Relaxed structures from a DFT study of the reaction SiH2(g) + H* → SiH3* (insertion in a surface bond) at a surface Si atom on H-covered Si(001)-2×1, with one P atom just under the site

They can include metastable forms and reference structures, such as a clean host or a free molecule. Learned potentials proposed many of the starting structures, and made any amorphous part.

A slab (H50PSi112, net moment 1 μB), relaxed in r2SCAN+rVV10 with the first 64 atoms held:
163
Lattice="15.3748 0 0 0 15.3748 0 0 0 25" pbc="T T F"
H 1.922 0.789 6
H 5.766 0.789 6
H 9.609 0.789 6
H 13.453 0.789 6
H 1.922 3.055 6
H 5.766 3.055 6
H 9.609 3.055 6
H 13.453 3.055 6
H 1.922 4.633 6
H 5.766 4.633 6
H 9.609 4.633 6
H 13.453 4.633 6
H 1.922 6.899 6
H 5.766 6.899 6
H 9.609 6.899 6
H 13.453 6.899 6
H 1.922 8.476 6
H 5.766 8.476 6
H 9.609 8.476 6
H 13.453 8.476 6
H 1.922 10.742 6
H 5.766 10.742 6
H 9.609 10.742 6
H 13.453 10.742 6
H 1.922 12.32 6
H 5.766 12.32 6
H 9.609 12.32 6
H 13.453 12.32 6
H 1.922 14.586 6
H 5.766 14.586 6
H 9.609 14.586 6
H 13.453 14.586 6
Si 1.922 1.922 6.968
Si 5.766 1.922 6.968
Si 9.609 1.922 6.968
Si 13.453 1.922 6.968
Si 1.922 5.766 6.968
Si 5.766 5.766 6.968
Si 9.609 5.766 6.968
Si 13.453 5.766 6.968
Si 1.922 9.609 6.968
Si 5.766 9.609 6.968
Si 9.609 9.609 6.968
Si 13.453 9.609 6.968
Si 1.922 13.453 6.968
Si 5.766 13.453 6.968
Si 9.609 13.453 6.968
Si 13.453 13.453 6.968
Si 0 1.922 8.327
Si 3.844 1.922 8.327
Si 7.687 1.922 8.327
Si 11.531 1.922 8.327
Si 0 5.766 8.327
Si 3.844 5.766 8.327
Si 7.687 5.766 8.327
Si 11.531 5.766 8.327
Si 0 9.609 8.327
Si 3.844 9.609 8.327
Si 7.687 9.609 8.327
Si 11.531 9.609 8.327
Si 0 13.453 8.327
Si 3.844 13.453 8.327
Si 7.687 13.453 8.327
Si 11.531 13.453 8.327
Si 3.872 -0.002 9.682
Si 11.562 -0.001 9.685
Si 15.337 0 9.685
Si 3.877 3.846 9.682
Si 7.659 3.842 9.673
Si 11.566 3.846 9.684
Si 15.346 3.844 9.684
Si 3.876 7.685 9.684
Si 7.659 7.689 9.673
Si 11.566 7.685 9.685
Si 15.346 7.687 9.684
Si 3.873 11.533 9.681
Si 7.655 11.533 9.682
Si 11.562 11.532 9.684
Si 15.337 11.532 9.684
Si 7.655 15.373 9.682
Si 1.917 -0.001 10.955
Si 1.927 3.841 10.958
Si 9.603 3.821 10.953
Si 1.927 7.689 10.96
Si 9.603 7.71 10.954
Si 1.918 11.534 10.952
Si 9.607 11.544 10.956
Si 9.607 15.362 10.956
Si 5.779 3.827 11.113
Si 13.456 3.84 11.121
Si 5.779 7.703 11.113
Si 13.456 7.69 11.122
Si 5.763 11.541 11.116
Si 13.449 11.534 11.127
Si 5.763 15.364 11.115
Si 13.449 15.373 11.129
Si 9.645 5.765 12.219
Si 1.918 1.919 12.269
Si 9.607 1.905 12.254
Si 1.956 5.764 12.27
Si 1.917 9.615 12.266
Si 9.606 9.626 12.255
Si 1.918 13.453 12.27
Si 9.604 13.453 12.273
Si 5.757 1.908 12.508
Si 13.447 1.924 12.529
Si 5.783 5.766 12.479
Si 13.47 5.765 12.509
Si 5.757 9.621 12.511
Si 13.447 9.609 12.526
Si 5.767 13.452 12.524
Si 13.444 13.453 12.531
P 7.844 5.765 13.644
Si 7.788 1.908 13.728
Si 7.788 9.622 13.731
Si 0.11 1.923 13.767
Si 3.734 1.915 13.756
Si 11.403 1.916 13.756
Si 0.132 5.762 13.76
Si 3.773 5.767 13.786
Si 11.431 5.765 13.752
Si 0.109 9.612 13.763
Si 3.73 9.616 13.754
Si 11.404 9.616 13.755
Si 0.105 13.453 13.765
Si 3.734 13.452 13.758
Si 7.794 13.452 13.766
Si 11.411 13.453 13.769
Si 10.786 3.846 14.939
Si 8.396 3.859 14.852
Si 8.404 7.671 14.852
Si 10.793 7.685 14.937
Si 0.719 -0.001 14.983
Si 8.401 0.008 14.971
Si 10.801 0.002 14.976
Si 0.736 3.843 14.983
Si 3.146 3.834 14.984
Si 0.734 7.688 14.971
Si 3.144 7.697 14.991
Si 0.719 11.532 14.984
Si 3.128 11.534 14.98
Si 8.4 11.523 14.973
Si 10.8 11.528 14.976
Si 3.127 15.371 14.98
H 7.752 4.085 16.179
H 7.773 7.441 16.183
H 0.187 0.001 16.378
H 3.666 0.002 16.372
H 7.85 0.022 16.359
H 11.341 0.015 16.368
H 3.682 3.821 16.377
H 0.21 3.855 16.381
H 11.255 3.872 16.356
H 0.21 7.68 16.37
H 11.263 7.66 16.354
H 0.186 11.528 16.379
H 3.669 11.532 16.372
H 7.849 11.509 16.36
H 11.34 11.516 16.368
Si 3.907 7.73 17.199
H 5.39 7.831 17.242
H 3.493 6.49 17.906
H 3.329 8.899 17.911

A slab (H50PSi112, net moment 1 μB), relaxed in r2SCAN+rVV10 with the first 64 atoms held:
163
Lattice="15.3748 0 0 0 15.3748 0 0 0 25" pbc="T T F"
H 1.922 0.789 6
H 5.766 0.789 6
H 9.609 0.789 6
H 13.453 0.789 6
H 1.922 3.055 6
H 5.766 3.055 6
H 9.609 3.055 6
H 13.453 3.055 6
H 1.922 4.633 6
H 5.766 4.633 6
H 9.609 4.633 6
H 13.453 4.633 6
H 1.922 6.899 6
H 5.766 6.899 6
H 9.609 6.899 6
H 13.453 6.899 6
H 1.922 8.476 6
H 5.766 8.476 6
H 9.609 8.476 6
H 13.453 8.476 6
H 1.922 10.742 6
H 5.766 10.742 6
H 9.609 10.742 6
H 13.453 10.742 6
H 1.922 12.32 6
H 5.766 12.32 6
H 9.609 12.32 6
H 13.453 12.32 6
H 1.922 14.586 6
H 5.766 14.586 6
H 9.609 14.586 6
H 13.453 14.586 6
Si 1.922 1.922 6.968
Si 5.766 1.922 6.968
Si 9.609 1.922 6.968
Si 13.453 1.922 6.968
Si 1.922 5.766 6.968
Si 5.766 5.766 6.968
Si 9.609 5.766 6.968
Si 13.453 5.766 6.968
Si 1.922 9.609 6.968
Si 5.766 9.609 6.968
Si 9.609 9.609 6.968
Si 13.453 9.609 6.968
Si 1.922 13.453 6.968
Si 5.766 13.453 6.968
Si 9.609 13.453 6.968
Si 13.453 13.453 6.968
Si 0 1.922 8.327
Si 3.844 1.922 8.327
Si 7.687 1.922 8.327
Si 11.531 1.922 8.327
Si 0 5.766 8.327
Si 3.844 5.766 8.327
Si 7.687 5.766 8.327
Si 11.531 5.766 8.327
Si 0 9.609 8.327
Si 3.844 9.609 8.327
Si 7.687 9.609 8.327
Si 11.531 9.609 8.327
Si 0 13.453 8.327
Si 3.844 13.453 8.327
Si 7.687 13.453 8.327
Si 11.531 13.453 8.327
Si 3.871 -0.001 9.682
Si 7.654 -0.001 9.681
Si 11.562 -0.001 9.684
Si 15.336 0 9.685
Si 3.877 3.846 9.683
Si 7.659 3.842 9.673
Si 11.566 3.847 9.685
Si 15.346 3.845 9.684
Si 3.875 7.685 9.684
Si 7.658 7.688 9.672
Si 11.566 7.684 9.685
Si 15.345 7.687 9.684
Si 3.873 11.533 9.682
Si 7.656 11.533 9.682
Si 11.563 11.532 9.685
Si 15.338 11.531 9.685
Si 1.928 3.842 10.959
Si 9.602 3.822 10.954
Si 1.926 7.689 10.96
Si 9.602 7.709 10.951
Si 1.919 11.533 10.955
Si 9.608 11.544 10.957
Si 1.917 15.373 10.955
Si 9.606 15.364 10.953
Si 5.779 3.827 11.112
Si 13.456 3.842 11.122
Si 5.778 7.702 11.112
Si 13.455 7.691 11.123
Si 5.764 11.542 11.115
Si 13.45 11.533 11.129
Si 5.762 15.365 11.114
Si 13.448 15.372 11.129
Si 9.644 5.766 12.22
Si 1.919 1.918 12.27
Si 9.606 1.905 12.254
Si 1.955 5.766 12.271
Si 1.918 9.612 12.27
Si 9.607 9.623 12.253
Si 1.917 13.453 12.272
Si 9.603 13.456 12.27
Si 5.757 1.908 12.509
Si 13.447 1.924 12.528
Si 5.783 5.764 12.478
Si 13.469 5.766 12.51
Si 5.757 9.621 12.507
Si 13.447 9.609 12.531
Si 5.768 13.454 12.522
Si 13.445 13.452 12.532
P 7.843 5.765 13.646
Si 7.789 1.908 13.729
Si 7.788 9.62 13.726
Si 0.109 1.922 13.766
Si 3.734 1.915 13.757
Si 11.403 1.916 13.755
Si 0.131 5.766 13.763
Si 3.774 5.765 13.786
Si 11.43 5.766 13.753
Si 0.109 9.61 13.769
Si 3.735 9.615 13.756
Si 11.401 9.615 13.756
Si 0.105 13.452 13.768
Si 3.735 13.454 13.758
Si 7.795 13.456 13.764
Si 11.409 13.454 13.765
Si 10.787 3.846 14.938
Si 8.397 3.859 14.853
Si 8.4 7.672 14.855
Si 10.791 7.685 14.942
Si 0.718 -0.001 14.984
Si 8.403 0.008 14.974
Si 10.803 0.003 14.976
Si 0.733 3.843 14.981
Si 3.143 3.835 14.983
Si 0.734 7.688 14.982
Si 3.144 7.696 14.983
Si 0.725 11.532 14.985
Si 3.132 11.534 14.978
Si 8.401 11.522 14.963
Si 10.801 11.529 14.982
Si 3.126 15.371 14.981
H 7.755 4.083 16.18
H 7.758 7.448 16.182
H 0.186 0.003 16.379
H 3.665 0.001 16.374
H 7.852 0.021 16.361
H 11.346 0.019 16.367
H 3.676 3.828 16.378
H 0.205 3.851 16.378
H 11.256 3.872 16.356
H 0.206 7.678 16.379
H 3.677 7.704 16.378
H 11.264 7.654 16.357
H 0.208 11.528 16.384
H 3.67 11.53 16.371
H 7.854 11.509 16.354
Si 11.587 11.526 17.18
H 13.073 11.573 17.208
H 11.136 10.297 17.884
H 11.06 12.71 17.909

A slab (H50PSi112, net moment 1 μB), relaxed in r2SCAN+rVV10 with the first 64 atoms held:
163
Lattice="15.3748 0 0 0 15.3748 0 0 0 25" pbc="T T F"
H 1.922 0.789 6
H 5.766 0.789 6
H 9.609 0.789 6
H 13.453 0.789 6
H 1.922 3.055 6
H 5.766 3.055 6
H 9.609 3.055 6
H 13.453 3.055 6
H 1.922 4.633 6
H 5.766 4.633 6
H 9.609 4.633 6
H 13.453 4.633 6
H 1.922 6.899 6
H 5.766 6.899 6
H 9.609 6.899 6
H 13.453 6.899 6
H 1.922 8.476 6
H 5.766 8.476 6
H 9.609 8.476 6
H 13.453 8.476 6
H 1.922 10.742 6
H 5.766 10.742 6
H 9.609 10.742 6
H 13.453 10.742 6
H 1.922 12.32 6
H 5.766 12.32 6
H 9.609 12.32 6
H 13.453 12.32 6
H 1.922 14.586 6
H 5.766 14.586 6
H 9.609 14.586 6
H 13.453 14.586 6
Si 1.922 1.922 6.968
Si 5.766 1.922 6.968
Si 9.609 1.922 6.968
Si 13.453 1.922 6.968
Si 1.922 5.766 6.968
Si 5.766 5.766 6.968
Si 9.609 5.766 6.968
Si 13.453 5.766 6.968
Si 1.922 9.609 6.968
Si 5.766 9.609 6.968
Si 9.609 9.609 6.968
Si 13.453 9.609 6.968
Si 1.922 13.453 6.968
Si 5.766 13.453 6.968
Si 9.609 13.453 6.968
Si 13.453 13.453 6.968
Si 0 1.922 8.327
Si 3.844 1.922 8.327
Si 7.687 1.922 8.327
Si 11.531 1.922 8.327
Si 0 5.766 8.327
Si 3.844 5.766 8.327
Si 7.687 5.766 8.327
Si 11.531 5.766 8.327
Si 0 9.609 8.327
Si 3.844 9.609 8.327
Si 7.687 9.609 8.327
Si 11.531 9.609 8.327
Si 0 13.453 8.327
Si 3.844 13.453 8.327
Si 7.687 13.453 8.327
Si 11.531 13.453 8.327
Si 11.562 -0.001 9.685
Si 15.337 0 9.685
Si 3.877 3.846 9.683
Si 7.659 3.842 9.673
Si 11.567 3.846 9.684
Si 15.347 3.845 9.685
Si 3.876 7.685 9.684
Si 7.658 7.689 9.673
Si 11.566 7.684 9.684
Si 15.346 7.686 9.684
Si 3.874 11.533 9.681
Si 7.655 11.533 9.682
Si 11.563 11.533 9.684
Si 15.338 11.531 9.685
Si 3.871 15.373 9.682
Si 7.654 15.373 9.682
Si 1.917 -0.001 10.955
Si 1.928 3.843 10.961
Si 9.604 3.822 10.952
Si 1.927 7.689 10.96
Si 9.603 7.709 10.953
Si 1.92 11.533 10.955
Si 9.607 11.544 10.954
Si 9.608 15.361 10.956
Si 5.779 3.829 11.113
Si 13.456 3.842 11.123
Si 5.778 7.701 11.113
Si 13.455 7.69 11.122
Si 5.763 11.541 11.116
Si 13.449 11.534 11.128
Si 5.761 15.363 11.115
Si 13.448 15.373 11.129
Si 9.645 5.764 12.22
Si 1.919 1.919 12.27
Si 9.608 1.906 12.254
Si 1.957 5.766 12.274
Si 1.918 9.613 12.269
Si 9.607 9.626 12.252
Si 1.918 13.453 12.271
Si 9.603 13.452 12.274
Si 5.755 1.908 12.508
Si 13.447 1.924 12.529
Si 5.782 5.764 12.479
Si 13.467 5.767 12.511
Si 5.757 9.621 12.51
Si 13.445 9.608 12.527
Si 5.766 13.452 12.524
Si 13.443 13.453 12.531
P 7.844 5.762 13.642
Si 7.787 1.905 13.726
Si 7.791 9.618 13.725
Si 0.109 1.923 13.766
Si 3.734 1.916 13.758
Si 11.404 1.917 13.757
Si 0.13 5.765 13.761
Si 3.776 5.768 13.793
Si 11.428 5.767 13.757
Si 0.106 9.61 13.764
Si 3.733 9.617 13.758
Si 11.402 9.616 13.756
Si 7.793 13.45 13.767
Si 0.104 13.453 13.764
Si 3.733 13.453 13.76
Si 11.411 13.452 13.771
Si 8.398 3.855 14.848
Si 10.786 3.845 14.942
Si 8.386 7.672 14.876
Si 10.778 7.69 14.94
Si 0.718 0 14.983
Si 8.4 0.007 14.972
Si 10.8 0.003 14.977
Si 0.733 3.844 14.982
Si 3.143 3.835 14.986
Si 0.727 7.689 14.978
Si 3.136 7.699 14.985
Si 0.717 11.532 14.982
Si 3.125 11.534 14.982
Si 8.397 11.517 14.973
Si 10.797 11.527 14.977
Si 3.126 15.372 14.981
H 7.752 4.077 16.175
H 0.185 0.002 16.378
H 3.664 0.002 16.374
H 7.85 0.024 16.36
H 11.34 0.016 16.369
H 3.676 3.826 16.381
H 0.204 3.852 16.378
H 11.253 3.87 16.36
H 0.2 7.681 16.375
H 3.655 7.716 16.384
H 11.251 7.663 16.357
H 0.184 11.528 16.377
H 3.664 11.529 16.374
H 7.844 11.505 16.36
H 11.338 11.514 16.369
H 6.08 6.552 16.727
Si 7.34 7.313 16.944
H 7.018 8.614 17.583
H 8.218 6.53 17.85
